Co4Mn3NiB4 (Amm2)

This crystal was derived from CoNiB (Fmmm; itself a constructed crystal) by replacing 75% of the Ni by Mn in an ordered pattern.

Structure relaxed by r2SCAN in a DFT program. Relaxed separately: PBEsol and the machine-learned potential SevenNet-0.

Computing times, on virtual CPUs of a shared AMD EPYC server
Method | k-points | One run
r2SCAN | 8×7×7 | 4.8 min on 1 CPU
PBEsol | 8×7×7 | 2.7 min on 1 CPU
SevenNet-0 | n/a | under 1 s on 1 CPU
PBEsol+DMFT (w2dynamics) | 8×8×8 | not given
One run is the wall time to compute the 12-atom cell from scratch, at fixed geometry with those k-points, plus any analysis of its bands, orbitals and charges, which differs between methods. DMFT's k-points and times are for primitive cells, which can have fewer atoms, and one run covers its bands and all the iterations of its loop.

r2SCAN tends to overstate a metal's moments. The formation energy's elemental references include antiferromagnetic fcc Mn. The density of states is a broadened average over interpolated bands, and can be 20% or more from the value at the Fermi level itself. Bulk Co4Mn3NiB4 was computed with parallel spins. At its relaxed geometry under PBEsol, one antiparallel start ends about 25 meV per magnetic atom higher, and no other order was tried. That test may not hold for r2SCAN, which finds much larger moments.

The crystal is orthorhombic (Amm2). Its primitive cell in extended XYZ format, in Å:
12
Lattice="-4.1977 0 0 0 -3.5465 -3.6258 0 -3.5465 3.6258" pbc="T T T"
B -3.111 -1.811 -1.821
B -1.087 -1.811 1.821
B -1.087 -1.811 -1.821
B -3.111 -1.811 1.821
Co -2.099 -3.545 1.186
Co 0 -3.554 -2.409
Co -2.099 -3.545 -1.186
Co 0 -3.554 2.409
Mn -2.099 -1.1 0
Mn 0 -4.696 0
Mn -2.099 -5.907 0
Ni 0 -2.323 0

At 0 K, r2SCAN finds no imaginary vibration at the zone centre, though SevenNet-0 finds it unstable, with imaginary vibration at the zone centre (down to 39i cm⁻¹). Its r2SCAN energy of mixing from CoNiB and CoMnB in the Fmmm structure is −48 meV/atom.

Property | Method and value
Formation energy (eV/atom) | PBEsol gives −0.348, SevenNet-0 gives −0.313
Spin moment per atom (μB) | PBEsol gives 0.69
Volume per atom (Å³) | PBEsol gives 8.57, SevenNet-0 gives 8.87
Density of states within 0.4 eV of E_F (states/eV per atom) | PBEsol gives 0.86

The hybrid HSE06 in a DFT program has no result, as its electronic state failed the program's own checks. Dynamical mean-field theory (PBEsol+DMFT in w2dynamics; U = 7.3 eV and J = 0.88 eV on Co d; U = 6 eV and J = 0.76 eV on Mn d; U = 8.5 eV and J = 0.93 eV on Ni d) describes the paramagnet at 600 K. Such results depend on U and J. The paramagnet is a bad metal, in which d electrons of Mn scatter too strongly to form quasiparticles, so it has no mass enhancement. It has unscreened d moments of up to 1.9 μB.